Relaxed point defects in LiSr4B3N6 (Im-3m)

Each is one defect in a periodic cell, named by the atoms that it adds and removes. Nearby atoms may have rearranged, and its site needn't be the most stable one. Unless it was free, the lattice is the bulk crystal's, which may come from another functional.

One N vacancy (B15Li5N29Sr20, net moment 0.8 μB), relaxed in r2SCAN:
69
Lattice="-7.445 0 7.445 14.89 7.445 -7.445 -11.1675 3.7225 -3.7225" pbc="T T T"
Sr 1.877 9.286 -9.286
Sr 5.637 9.31 -9.31
Sr 9.31 9.292 -9.292
B 3.703 7.452 -7.452
N 5.048 7.471 -7.471
Li 7.461 7.48 -7.48
N 0.003 9.821 -7.482
N -2.405 7.445 -7.445
Li 0.085 7.432 -7.432
N 2.362 7.433 -7.433
N 9.837 7.444 -7.444
B 11.178 7.446 -7.446
N 12.521 7.449 -7.449
Li 14.618 7.44 -7.44
Sr -5.569 5.585 -5.585
Sr -1.869 5.574 -5.574
Sr 1.863 5.574 -5.574
Sr 5.585 5.6 -5.6
Sr 9.308 5.591 -5.591
Sr -1.845 9.252 -5.638
Sr 1.796 9.329 -5.557
Sr 5.562 9.305 -5.598
N -0.008 7.401 -5.057
N 7.435 7.446 -5.021
B -7.487 3.72 -3.72
N -6.157 3.727 -3.727
Li -3.683 3.664 -3.664
N -1.362 3.725 -3.725
B -0.019 3.711 -3.711
N 1.324 3.694 -3.694
Li 3.784 3.731 -3.731
N 6.08 3.731 -3.731
B 7.42 3.727 -3.727
N 3.728 6.119 -3.722
N -3.744 6.156 -3.721
B -0.002 7.427 -3.715
B 7.468 7.449 -3.678
B 11.177 7.441 -3.738
B -3.707 7.499 -3.722
B 3.719 7.462 -3.72
N -3.669 8.843 -3.726
N 3.712 8.805 -3.716
N 0.01 7.432 -2.371
N -7.443 7.482 -2.376
N 7.501 7.45 -2.333
Sr -1.839 1.874 -1.874
Sr 1.927 1.867 -1.867
Sr -5.649 5.557 -1.884
Sr -1.883 5.598 -1.86
Sr 1.859 5.568 -1.862
Sr 5.585 5.581 -1.874
Sr -9.29 5.638 -1.807
N -11.114 3.726 -1.398
N -3.733 3.716 -1.36
N 3.746 3.735 -1.339
B -11.152 3.722 -0.054
N 0.056 2.333 -0.005
N -7.435 2.371 0.013
B -7.447 3.715 0.018
B -3.726 3.72 -0.017
B 0.023 3.678 -0.004
B 3.732 3.738 0.004
N -0.01 5.021 -0.001
N -7.453 5.057 0.044
N -11.189 3.721 1.289
N -3.717 3.722 1.326
Sr -5.586 1.862 1.877
Sr -1.86 1.874 1.864
N -3.699 1.339 3.71
